Relaxed structures: amorphous SiO2/HfO2 with an oxide layer of 75% Ta and 25% Rb

Each slab has the added oxide between SiO2 below and HfO2 above. Learned potentials melted, quenched and relaxed it. DFT then relaxed only its middle, for up to 12 steps.

A slab (Hf24O112Rb2Si24Ta6), relaxed in r2SCAN:
168
Lattice="10.5 0 0 0 10.5 0 0 0 30" pbc="T T F"
O 0.204 5.249 5.399
O 2.096 7.242 5.533
O 9.776 2.42 5.654
O 7.37 8.236 5.738
O 7.091 1.838 5.8
O 10 7.893 5.755
O 4.869 7.239 5.869
O 8.949 10.359 5.863
Si 0.604 6.722 6.02
Si 10.411 3.842 6.236
Si 8.625 1.405 6.286
Si 8.78 8.806 6.336
O 4.255 3.054 6.404
Si 3.409 7.758 6.377
O 3.461 9.398 6.402
Si 6.324 7.329 6.59
Si 5.748 2.313 6.687
O 1.421 3.504 6.819
O 7.015 5.874 6.779
O 9.135 4.276 7.149
O 5.224 0.851 7.208
Si 2.862 2.906 7.326
Si 3.783 0.12 7.433
O 2.651 1.291 7.395
O 6.499 3.457 7.559
Si 7.624 4.631 7.603
O 0.657 6.54 7.637
O 8.755 1.414 7.929
O 3.221 7.095 7.855
O 8.639 8.682 7.985
O 6.136 8.044 8.054
Si 1.826 6.92 8.679
O 3.176 3.6 8.784
Si 7.291 8.768 8.944
O 3.758 9.966 8.894
O 7.843 4.937 9.167
O 7.026 10.352 9.192
Si 8.109 1.091 9.363
O 1.714 5.61 9.644
O 1.799 8.273 9.62
O 1.459 0.362 9.948
O 7.31 2.363 9.936
Si 2.116 4.067 9.932
Si 2.567 9.69 9.967
O 0.933 2.93 10.143
O 9.438 0.935 10.284
Si 7.562 3.9 10.395
O 7.388 8.07 10.401
Si 0.447 1.426 10.638
O 6.157 4.35 11.069
O 3.013 4.2 11.245
O 3.299 9.763 11.431
O 8.766 3.961 11.468
Si 7.403 7.518 11.943
O 8.642 6.486 12.132
O 0.535 1.278 12.244
O 3.702 1.833 12.205
O 6.005 6.679 12.292
Si 5.984 5.054 12.517
Si 3.428 3.406 12.554
Si 3.527 0.277 12.682
Si 8.823 4.965 12.805
O 7.625 8.734 13.014
O 4.682 4.282 13.166
O 7.272 4.688 13.435
O 2.142 3.442 13.531
Si 0.605 0.451 13.638
O 2.213 10.488 13.691
O 10.011 4.794 13.774
Rb 1.335 6.766 13.844
O 10.127 9.697 13.785
O 4.675 10.474 13.751
Rb 6.622 2.218 14.611
Ta 8.385 9.095 14.762
O 0.488 1.491 14.907
O 3.898 8.364 15.264
O 3.499 1.785 15.449
Ta 2.087 2.942 15.369
O 8.444 0.267 15.554
O 6.807 8.463 15.628
Ta 3.748 10.293 15.588
O 3.175 4.432 15.793
O 9.417 7.929 15.824
O 5.919 6.126 16.346
O 1.311 7.324 16.607
Ta 5.169 7.918 16.573
Hf 9.81 1.337 16.783
O 8.536 2.813 16.844
O 5.123 10.017 16.798
O 2.347 10.251 16.757
O 0.992 2.897 16.909
O 5.69 3.369 17.023
Ta 4.591 4.884 17.036
Si 0.005 8.177 17.014
O 3.736 6.717 17.334
O 10.487 9.775 17.377
Hf 7.255 2.878 18.339
O 8.311 0.895 18.422
O 3.095 4.535 18.419
Hf 1.904 6.515 18.43
O 10.366 7.516 18.519
O 5.467 8.204 18.605
O 0.312 1.425 18.724
O 2.933 1.51 18.666
O 8.006 5.032 18.705
O 0.553 4.879 18.835
O 5.506 5.208 18.817
O 7.907 8.18 18.788
Hf 1.781 10.314 18.776
O 5.879 1.331 18.884
O 2.463 8.423 18.899
Hf 1.607 3.105 19.027
Hf 6.86 10.022 19.102
Ta 6.957 6.54 19.288
O 8.411 2.972 20.069
Hf 4.317 1.455 20.22
Hf 9.577 4.843 20.215
O 3.125 6.484 20.242
Hf 9.451 1.228 20.253
Hf 4.206 4.742 20.338
Hf 9.54 8.243 20.264
Hf 4.041 8.351 20.261
O 3.145 10.21 20.389
O 0.349 9.96 20.48
O 8.278 10.029 20.541
O 3.011 3.125 20.555
O 0.331 3.065 20.706
O 5.557 3.153 20.725
O 8.261 6.532 20.669
O 5.603 9.957 20.67
O 0.268 6.599 20.785
O 5.67 6.692 20.751
O 4.44 1.323 22.372
O 9.691 1.324 22.37
O 4.44 4.823 22.373
O 9.69 4.822 22.368
O 4.44 8.322 22.369
O 9.689 8.329 22.37
O 1.719 1.327 22.565
O 6.969 1.321 22.57
O 1.718 4.826 22.567
O 6.967 4.819 22.567
O 1.718 8.328 22.562
O 6.968 8.324 22.568
Hf 0.604 3.076 22.853
Hf 5.853 3.07 22.856
Hf 0.604 6.578 22.85
Hf 5.854 6.572 22.855
Hf 0.601 10.077 22.851
Hf 5.853 10.073 22.856
Hf 3.187 1.324 23.956
Hf 8.441 1.322 23.958
Hf 3.19 4.825 23.958
Hf 8.441 4.821 23.954
Hf 3.188 8.326 23.953
Hf 8.44 8.325 23.956
O 4.484 3.073 24.33
O 9.736 3.076 24.326
O 4.486 6.577 24.329
O 9.736 6.577 24.323
O 4.479 10.073 24.324
O 9.732 10.077 24.326
O 2.042 3.077 24.382
O 7.294 3.073 24.384
O 2.044 6.578 24.377
O 7.296 6.572 24.378
O 2.037 10.077 24.381
O 7.289 10.073 24.389

A slab (Hf24O112Rb2Si24Ta6), relaxed in r2SCAN:
168
Lattice="10.5 0 0 0 10.5 0 0 0 30" pbc="T T F"
O 1.678 7.81 5.261
O 2.26 10.498 5.493
O 1.025 2.388 5.703
O 9.948 6.637 5.726
O 1.518 5.007 5.758
O 4.038 8.484 5.913
O 7.526 5.428 6.032
Si 1.042 6.544 6.042
Si 2.509 8.99 6.019
Si 2.102 1.363 6.369
O 3.497 2.172 6.359
O 5.747 3.474 6.433
O 5.216 6.1 6.393
O 5.687 0.768 6.519
Si 0.705 3.779 6.478
O 9.637 4.157 6.451
Si 9.001 5.64 6.58
Si 6.244 4.941 6.879
Si 4.938 7.596 6.921
Si 4.978 2.168 6.973
O 6.199 8.6 7.193
O 1.365 6.654 7.641
O 2.074 9.091 7.571
Si 6.011 10.142 7.66
O 1.629 1.094 7.917
O 0.963 3.523 8.08
O 8.922 6.267 8.072
O 7.383 0.137 8.328
O 4.189 7.248 8.289
O 9.574 1.588 8.377
O 6.573 4.87 8.486
O 4.911 2.234 8.616
Si 1.471 7.997 8.567
Si 0.591 2.062 8.72
O 4.709 10.22 8.685
O 10.448 8.305 8.994
Si 8.236 1.189 9.196
O 7.374 2.501 9.32
Si 9.115 7.392 9.317
O 7.839 8.42 9.641
Si 4.777 0.956 9.718
Si 6.921 3.958 9.783
Si 3.838 7.191 9.836
O 2.356 7.853 9.919
O 3.745 5.603 10.022
O 1.006 2.036 10.292
O 8.547 0.309 10.547
O 6.051 0.364 10.574
O 8.196 4.437 10.615
Si 7.3 9.707 10.591
O 3.486 1.103 10.678
O 5.641 3.854 10.764
O 9.397 6.646 10.752
O 4.898 7.822 10.88
Si 2.344 2.14 11.226
O 3.066 3.558 11.216
Si 4.269 4.605 11.152
Si 8.614 5.558 11.703
O 6.977 9.021 12
O 7.178 6.216 12.171
O 4.52 5.527 12.469
Ta 5.89 7.51 12.532
O 1.834 1.916 12.756
O 9.379 4.913 12.954
Rb 9.965 0.191 13.255
O 2.528 4.331 13.71
O 4.365 7.628 13.682
O 1.568 7.144 13.773
Ta 3.103 6.166 13.867
Si 1.86 2.917 14.099
O 6.779 8.17 14.261
O 8.539 2.512 14.451
O 7.594 0.164 14.758
O 0.443 3.089 14.783
O 7.918 5.889 14.849
Ta 9.24 4.372 14.908
O 5.064 10.244 15.035
O 2.905 2.11 15.113
Si 6.498 9.52 15.148
O 6.026 2.254 15.227
Si 7.567 1.677 15.402
O 9.728 8.221 15.533
O 10.479 5.531 15.709
O 2.983 6.143 15.712
Hf 1.006 7.282 15.826
Ta 4.433 1.366 15.909
Ta 8.105 7.396 15.934
O 1.984 9.011 16.373
O 8.188 4.02 16.499
O 6.948 8.865 16.555
O 5.13 4.993 16.909
O 7.731 1.52 17.04
O 3.84 0.146 17.288
O 4.891 2.327 17.445
Hf 6.49 3.721 17.519
Si 3.095 9.202 17.526
Hf 3.642 6.036 17.645
O 8.28 6.705 17.606
O 1.552 6.728 17.709
O 4.111 7.945 17.658
Rb 0.784 1.5 17.817
Hf 7.899 0.87 19.029
O 2.513 9.56 19.017
O 9.436 10.142 18.955
O 6.635 5.014 19.092
O 2.92 2.28 19.22
O 2.791 5.041 19.195
O 6.121 10.341 19.208
O 6.381 2.508 19.348
O 9.917 4.902 19.3
Hf 4.594 1.369 19.475
Hf 1.012 6.169 19.582
Hf 8.273 6.193 19.558
O 8.895 2.289 19.912
O 9.936 7.451 19.903
O 7.465 7.753 20.459
O 4.434 8.039 20.631
Hf 9.722 9.275 20.697
Hf 2.774 3.608 20.759
O 1.859 7.497 20.792
Ta 2.813 9.038 20.845
Hf 6.104 9.093 20.8
Hf 9.964 3.586 20.893
Hf 6.097 4.01 20.855
O 1.072 2.545 20.973
O 4.594 2.597 21.077
O 7.976 10.345 21.199
O 4.346 10.49 21.194
O 8.022 4.932 21.28
O 1.075 5.044 21.303
O 4.547 5.098 21.293
O 1.01 10.063 21.25
O 2.756 3.91 22.93
O 6.258 3.911 22.932
O 9.758 3.912 22.934
O 2.757 9.161 22.919
O 6.255 9.163 22.92
O 9.758 9.166 22.918
O 2.756 1.187 23.114
O 6.257 1.187 23.118
O 9.757 1.192 23.116
O 2.757 6.434 23.125
O 6.258 6.435 23.123
O 9.758 6.437 23.114
Hf 1.006 0.072 23.401
Hf 4.506 0.071 23.4
Hf 8.007 0.074 23.401
Hf 1.006 5.32 23.414
Hf 4.507 5.321 23.416
Hf 8.008 5.32 23.416
Hf 2.757 2.653 24.51
Hf 6.257 2.653 24.512
Hf 9.757 2.654 24.514
Hf 2.757 7.909 24.506
Hf 6.258 7.91 24.506
Hf 9.758 7.908 24.501
O 1.007 1.504 24.932
O 4.505 1.504 24.93
O 8.007 1.504 24.934
O 1.008 3.946 24.886
O 4.506 3.946 24.885
O 8.006 3.946 24.888
O 1.002 6.759 24.936
O 4.508 6.759 24.939
O 8.011 6.76 24.936
O 1.006 9.199 24.872
O 4.505 9.2 24.873
O 8.004 9.199 24.869

A slab (Hf24O112Rb2Si24Ta6), relaxed in r2SCAN:
168
Lattice="10.5 0 0 0 10.5 0 0 0 30" pbc="T T F"
O 0.426 2.668 5.312
O 3.056 2.138 5.434
O 5.72 2.302 5.377
O 8.345 2.953 5.465
O 6.562 4.777 5.943
Si 6.883 3.196 6.072
Si 4.426 1.811 6.225
Si 9.728 3.36 6.173
Si 1.737 2.535 6.268
O 10.031 4.957 6.298
O 4.343 6.039 6.267
O 3.531 8.483 6.346
O 1.696 6.511 6.446
O 4.562 0.267 6.602
Si 3.181 6.99 6.847
O 1.871 3.975 7.037
Si 5.746 5.693 6.992
Si 0.891 5.282 7.138
O 1.403 1.349 7.344
O 6.633 6.939 7.48
Si 4.098 9.515 7.468
O 4.299 2.592 7.648
O 6.863 2.815 7.667
O 9.836 2.84 7.727
O 9.449 0.381 8.202
Si 0.095 1.511 8.3
O 5.412 4.876 8.353
O 5.341 8.984 8.357
Si 5.512 3.273 8.467
O 3.284 7.019 8.482
O 7.892 8.933 8.529
O 2.936 9.624 8.62
O 0.522 5.616 8.676
Si 6.588 8.017 8.684
Si 8.7 10.039 9.409
Si 2.786 8.223 9.454
O 1.221 8.177 9.729
O 0.561 1.659 9.842
O 5.327 2.776 9.959
Si 0.246 5.409 10.23
O 6.339 7.641 10.249
O 7.789 0.568 10.319
O 10.189 3.961 10.638
O 9.731 6.646 10.621
O 9.601 9.294 10.572
O 3.699 8.027 10.768
Si 0.093 8.037 10.863
O 1.603 5.625 11.06
Si 0.187 2.513 11.168
Si 5.208 8.072 11.346
Si 5.338 3.146 11.521
O 5.193 4.746 11.706
Si 7.891 1.352 11.755
O 9.385 1.94 11.918
O 6.777 2.531 11.972
O 5.305 9.546 12.014
O 1.413 2.431 12.228
O 4.05 2.595 12.301
O 0.853 7.791 12.284
Si 1.463 6.225 12.607
O 5.452 7.071 12.598
O 3.007 0.299 12.681
Si 4.599 5.718 12.871
O 7.732 0.398 13.045
Si 2.761 1.885 12.967
O 3.058 6.137 12.995
Si 4.363 10.097 13.229
O 0.495 5.441 13.546
Rb 8.515 6.759 13.53
O 5.284 0.695 13.988
O 3.878 8.914 14.249
O 4.998 5.024 14.284
Si 6.859 0.623 14.395
O 2.68 2.106 14.572
O 10.133 8.203 15.131
Rb 0.003 3.309 15.164
O 7.039 9.685 15.158
O 7.288 1.931 15.252
O 3.304 6.769 15.877
Ta 4.096 5.052 15.968
Ta 3.511 8.723 16.093
O 3.76 0.175 16.262
O 4.986 2.993 16.371
O 2.614 3.976 16.423
Ta 3.235 1.987 16.493
O 1.731 8.941 16.731
O 8.078 4.538 16.838
Ta 10.314 8.489 16.832
Ta 7.046 2.969 16.949
O 5.234 8.393 16.91
Ta 6.997 9.119 16.959
O 8.316 7.527 17.147
O 8.925 9.94 17.075
O 5.352 5.576 17.182
O 1.576 1.488 17.319
O 6.34 0.368 17.541
O 8.375 2.038 17.794
O 0.259 6.815 17.853
Hf 8.85 5.876 18.279
O 3.734 1.731 18.631
O 6.252 3.519 18.678
O 0.156 9.574 18.835
Hf 8.734 0.34 18.932
O 10.455 4.551 18.915
O 3.439 6.933 18.855
O 3.358 4.457 18.979
O 7.067 9.102 19.003
O 3.473 9.741 18.993
Hf 1.767 0.523 19.096
Hf 1.729 5.729 19.136
Hf 5.096 5.643 19.189
O 7.093 6.126 19.268
Hf 5.277 0.401 19.36
O 10.206 1.454 19.619
O 7.237 1.141 19.997
O 9.127 7.054 20.11
Hf 3.51 3.045 20.403
Hf 3.495 8.308 20.421
O 1.86 1.951 20.506
Hf 6.837 3.001 20.528
Hf 0.041 3.22 20.453
O 1.596 7.139 20.522
Hf 7.192 7.862 20.516
Hf 0.027 8.455 20.522
O 5.247 7.152 20.6
O 5.071 1.846 20.789
O 8.662 3.924 20.886
O 5.228 4.404 20.928
O 1.692 4.464 20.902
O 8.775 9.544 20.914
O 5.167 9.625 20.94
O 1.744 9.684 20.936
O 3.468 3.192 22.596
O 6.975 3.19 22.6
O 10.465 3.192 22.6
O 3.466 8.444 22.59
O 6.97 8.439 22.591
O 10.465 8.443 22.589
O 3.469 0.47 22.785
O 6.968 0.467 22.781
O 10.465 0.47 22.783
O 3.465 5.716 22.793
O 6.968 5.716 22.792
O 10.463 5.717 22.791
Hf 1.713 4.603 23.082
Hf 5.216 4.604 23.083
Hf 8.715 4.599 23.086
Hf 8.716 9.85 23.069
Hf 1.715 9.856 23.07
Hf 5.217 9.853 23.073
Hf 3.468 1.939 24.178
Hf 6.969 1.932 24.179
Hf 10.465 1.935 24.179
Hf 3.463 7.192 24.176
Hf 6.966 7.189 24.178
Hf 10.464 7.191 24.175
O 1.712 8.483 24.542
O 5.212 8.485 24.548
O 8.716 8.482 24.547
O 1.716 0.789 24.598
O 5.22 0.788 24.602
O 8.714 0.783 24.599
O 1.718 3.23 24.553
O 5.215 3.23 24.553
O 8.717 3.227 24.561
O 1.713 6.042 24.606
O 5.215 6.044 24.605
O 8.713 6.04 24.609

A slab (Hf24O112Rb2Si24Ta6), relaxed in r2SCAN:
168
Lattice="10.5 0 0 0 10.5 0 0 0 30" pbc="T T F"
O 8.34 2.939 5.336
O 9.342 5.638 5.575
O 2.795 9.296 5.766
O 4.373 0.968 5.924
O 0.444 3.66 5.934
O 0.24 7.899 5.899
Si 9.357 4.074 6.022
O 2.63 5.498 6.04
O 7.881 7.636 6.296
O 5.598 9.187 6.346
Si 9.432 7.019 6.443
O 2.979 3.093 6.541
O 5.832 3.13 6.464
Si 4.148 9.952 6.471
O 5.072 6.774 6.633
Si 1.552 8.604 6.639
Si 7.42 2.819 6.744
Si 1.805 4.212 6.666
Si 4.413 2.364 6.772
Si 6.339 7.835 6.91
Si 3.541 6.37 7.088
O 8.438 3.956 7.42
O 2.469 7.542 7.503
O 0.802 9.751 7.502
O 7.462 1.465 7.677
O 9.897 6.681 7.983
O 1.189 4.68 8.122
O 3.784 10.035 8.064
O 4.423 2.023 8.36
O 3.766 5.393 8.363
O 6.7 7.83 8.488
Si 0.62 0.262 8.742
O 9.77 1.144 8.728
O 1.883 1.278 8.742
Si 3.447 0.871 8.925
O 6.54 4.616 8.982
Si 0.252 5.694 8.983
Si 8.202 1.289 9.132
Si 5.062 5.224 9.479
O 9.48 4.772 9.626
O 8.086 2.638 9.944
Si 7.96 4.231 9.852
O 7.366 0.214 9.988
Si 6.964 7.45 10.041
O 0.456 9.904 10.092
O 0.664 6.542 10.286
O 5.632 6.529 10.291
O 3.756 0.733 10.49
O 8.48 6.974 10.521
O 4.324 4.338 10.591
O 6.77 8.613 11.107
O 7.37 4.431 11.388
Si 9.961 6.954 11.366
Si 7.354 10.065 11.502
O 5.728 2.086 11.56
Si 10.493 9.983 11.659
Si 4.205 1.544 11.806
O 10.345 8.39 11.999
O 8.886 10.374 11.953
O 3.261 2.845 12.237
Si 4.018 4.355 12.196
Si 6.569 3.306 12.266
O 0.974 0.454 12.438
O 3.555 5.821 12.603
O 9.89 5.983 12.649
O 6.377 10.2 12.812
O 3.966 0.488 13.01
O 5.413 4.157 13.026
O 4.217 8.347 13.246
O 7.585 2.665 13.304
Rb 6.891 6.591 13.388
Si 4.944 9.796 13.586
Si 3.328 7.01 13.748
O 1.715 7.085 13.756
O 1.53 4.154 13.904
Hf 1.676 1.737 13.966
O 10.294 2.354 14.202
Ta 0.518 5.559 14.282
Ta 8.653 2.831 14.843
O 3.326 2.214 15.012
Rb 9.16 9.303 14.952
O 9.337 4.742 15.057
O 5.262 9.897 15.139
O 1.206 0.316 15.187
O 3.93 6.556 15.164
O 8.396 1.207 15.759
O 6.49 5.932 15.88
O 0.97 6.144 16.071
O 7.525 3.436 16.349
O 4.202 4.322 16.689
Ta 4.889 6.107 16.827
Ta 3.673 2.489 16.879
O 8.822 7.146 16.919
O 5.515 1.526 16.99
O 0.533 8.849 16.999
O 3.32 0.198 17.138
Hf 1.257 0.326 17.138
O 1.756 2.303 17.127
O 4.934 8.07 17.093
Ta 5.084 9.922 17.122
Hf 7.989 5.262 17.18
Ta 0.134 7.092 17.468
Hf 7.486 1.611 17.551
O 7.012 9.971 17.706
O 9.845 0.832 18.07
O 9.886 5.189 18.067
O 6.375 5.723 18.312
O 8.315 3.187 18.672
O 3.752 2.768 18.798
O 3.895 6.264 18.796
O 4.861 9.877 19.141
O 1.002 7.176 19.172
O 1.618 10.11 19.309
Hf 10.246 3.759 19.454
O 6.848 1.227 19.605
Hf 7.024 9.618 19.781
Hf 10.245 0.284 19.886
O 0.956 2.156 19.963
O 8.952 9.279 19.966
O 1.422 4.655 20.064
Hf 5.521 6.082 20.143
Hf 2.446 6.387 20.265
O 6.395 7.848 20.302
Hf 3.28 9.944 20.314
Hf 2.737 3.026 20.414
Hf 7.503 2.907 20.559
O 6.316 4.408 20.656
O 9.114 4.33 20.9
O 3.55 8.046 20.935
O 3.657 1.243 21.008
O 9.083 1.445 20.982
O 3.778 4.862 20.964
O 2.454 2.942 22.586
O 7.705 2.942 22.576
O 2.455 6.441 22.587
O 7.706 6.441 22.576
O 2.454 9.943 22.587
O 7.704 9.943 22.576
O 4.979 2.937 22.781
O 10.232 2.939 22.776
O 4.98 6.436 22.779
O 10.233 6.439 22.774
O 4.979 9.937 22.781
O 10.231 9.937 22.777
Hf 3.866 1.188 23.073
Hf 9.119 1.188 23.061
Hf 3.866 4.687 23.073
Hf 9.118 4.688 23.061
Hf 3.868 8.187 23.071
Hf 9.119 8.187 23.061
Hf 1.201 2.937 24.169
Hf 6.456 2.936 24.163
Hf 1.201 6.437 24.168
Hf 6.455 6.436 24.162
Hf 1.202 9.936 24.169
Hf 6.456 9.936 24.163
O 2.496 1.191 24.545
O 7.749 1.19 24.533
O 2.496 4.688 24.544
O 7.748 4.689 24.531
O 2.496 8.19 24.543
O 7.748 8.189 24.53
O 0.055 1.187 24.589
O 5.309 1.187 24.594
O 0.054 4.689 24.59
O 5.308 4.687 24.594
O 0.054 8.186 24.591
O 5.308 8.186 24.594

A slab (Hf24O112Rb2Si24Ta6), relaxed in r2SCAN:
168
Lattice="10.5 0 0 0 10.5 0 0 0 30" pbc="T T F"
O 6.88 1.986 5.44
O 9.453 3.037 5.43
O 0.9 5.006 5.534
O 8.8 5.603 5.655
O 7.811 8.13 5.675
O 8.746 0.333 5.813
O 3.539 5.602 5.832
O 6.226 5.941 5.934
Si 8.409 1.913 6.016
Si 9.922 4.499 6.05
O 1.839 7.519 6.044
O 4.389 0.881 6.093
O 4.967 3.49 6.139
Si 2.026 5.938 6.297
Si 7.684 6.596 6.277
O 2.057 10.131 6.345
Si 5.539 1.998 6.363
Si 4.941 5.082 6.45
O 10.185 8.838 6.363
Si 8.664 9.329 6.424
Si 1.22 8.806 6.787
Si 3.386 0.126 7.134
O 8.416 2.32 7.587
O 10.035 4.465 7.679
O 3.985 9.291 7.82
O 5.978 1.661 7.909
O 1.813 5.718 7.898
O 7.998 6.759 7.891
O 8.048 9.364 7.944
O 4.933 5.23 8.053
O 3.024 1.074 8.378
O 1.264 8.725 8.408
O 1.68 3.224 8.476
Si 0.859 4.606 8.593
O 5.887 7.891 8.602
Si 7.259 2.281 8.703
Si 7.469 8.053 8.743
Si 4.512 8.521 9.121
Si 2.806 2.388 9.263
O 6.766 3.712 9.278
Si 5.281 4.364 9.367
O 10.286 0.14 9.453
O 4.17 3.198 9.502
O 3.584 7.341 9.705
Si 0.701 9.323 9.775
O 7.859 1.385 9.884
O 0.455 4.941 10.134
O 7.778 8.058 10.325
O 4.853 9.557 10.32
Si 9.233 0.842 10.495
O 5.217 5.399 10.604
O 10.298 8.248 10.579
O 2.213 2.003 10.712
O 1.907 9.702 10.799
Si 3.951 6.355 10.954
O 10.047 2.026 11.221
O 2.717 5.384 11.249
Si 8.908 8.591 11.356
Si 1.181 5.083 11.593
O 8.821 10.199 11.555
O 5.509 1.11 11.81
Si 1.049 2.169 11.807
Si 5.11 10.047 11.813
O 4.291 7.304 12.2
O 1.071 3.67 12.418
Si 2.09 9.977 12.379
O 0.583 6.281 12.504
O 3.665 10.275 12.687
O 1.312 0.876 12.815
O 8.825 8.015 12.842
O 6.04 9.173 12.799
O 1.554 8.723 13.247
O 3.972 3.237 13.262
Ta 4.902 1.792 13.523
Si 1.144 7.195 13.739
Ta 5.338 7.506 13.82
O 6.671 2.045 14.113
O 4.95 5.778 14.369
O 2.344 6.379 14.397
O 7.099 7.268 14.665
O 10.465 7.476 14.838
Ta 8.704 8.213 14.765
O 8.457 10.039 14.946
O 4.421 8.45 15.053
O 4.711 0.951 15.354
Hf 6.764 0.62 15.544
Rb 0.848 0.346 15.685
Ta 3.45 5.387 15.681
O 4.208 3.704 15.988
Rb 7.078 4.935 16.725
O 8.635 8.004 16.82
O 6.273 9.455 16.812
O 1.983 5.213 16.86
O 4.365 6.464 16.897
O 6.897 1.845 16.964
O 2.522 9.001 17.012
Hf 4.399 8.43 17.145
Hf 4.369 2.169 17.249
O 2.622 1.35 17.392
Ta 7.569 8.715 18.162
O 5.204 0.669 18.548
O 5.647 3.256 18.641
O 8.312 3.27 18.635
O 6.201 7.49 18.576
O 0.388 0.041 18.653
O 7.966 0.08 18.717
O 3.157 3.448 18.669
Hf 1.835 5.098 18.849
O 0.856 6.992 18.82
Hf 1.724 8.89 18.831
O 0.601 3.46 18.875
Ta 7.12 1.903 19.03
O 3.646 8.071 19.093
Hf 1.905 1.764 19.237
O 8.71 8.458 19.723
O 2.697 10.35 19.795
O 3.481 5.545 20.008
O 8.759 5.415 20.097
Hf 9.602 3.59 20.236
Hf 9.677 0.026 20.251
Hf 4.532 3.724 20.266
Hf 9.972 6.909 20.342
Hf 4.962 7.032 20.27
Hf 4.541 0.213 20.371
O 8.515 1.739 20.501
O 3.409 2.006 20.63
O 5.967 1.837 20.736
O 0.504 1.676 20.772
O 0.726 5.244 20.766
O 5.875 5.297 20.791
O 0.547 8.85 20.758
O 5.647 8.931 20.796
O 4.684 0.077 22.425
O 9.933 0.075 22.422
O 4.683 3.575 22.426
O 9.932 3.57 22.417
O 4.683 7.075 22.424
O 9.93 7.073 22.418
O 1.963 0.074 22.616
O 7.213 0.079 22.62
O 1.963 3.576 22.613
O 7.211 3.577 22.619
O 1.962 7.074 22.617
O 7.212 7.078 22.625
Hf 0.848 1.824 22.898
Hf 6.097 1.828 22.908
Hf 0.85 5.323 22.899
Hf 6.1 5.327 22.91
Hf 0.85 8.824 22.901
Hf 6.1 8.829 22.907
Hf 3.435 0.074 24.008
Hf 8.687 0.077 24.008
Hf 3.433 3.574 24.008
Hf 8.688 3.575 24.006
Hf 3.436 7.074 24.009
Hf 8.69 7.075 24.009
O 2.29 1.827 24.424
O 4.733 1.825 24.385
O 7.542 1.828 24.433
O 9.985 1.825 24.378
O 2.291 5.324 24.43
O 4.734 5.326 24.384
O 7.544 5.326 24.435
O 9.986 5.323 24.374
O 2.291 8.825 24.431
O 4.734 8.824 24.381
O 7.544 8.831 24.435
O 9.986 8.82 24.377
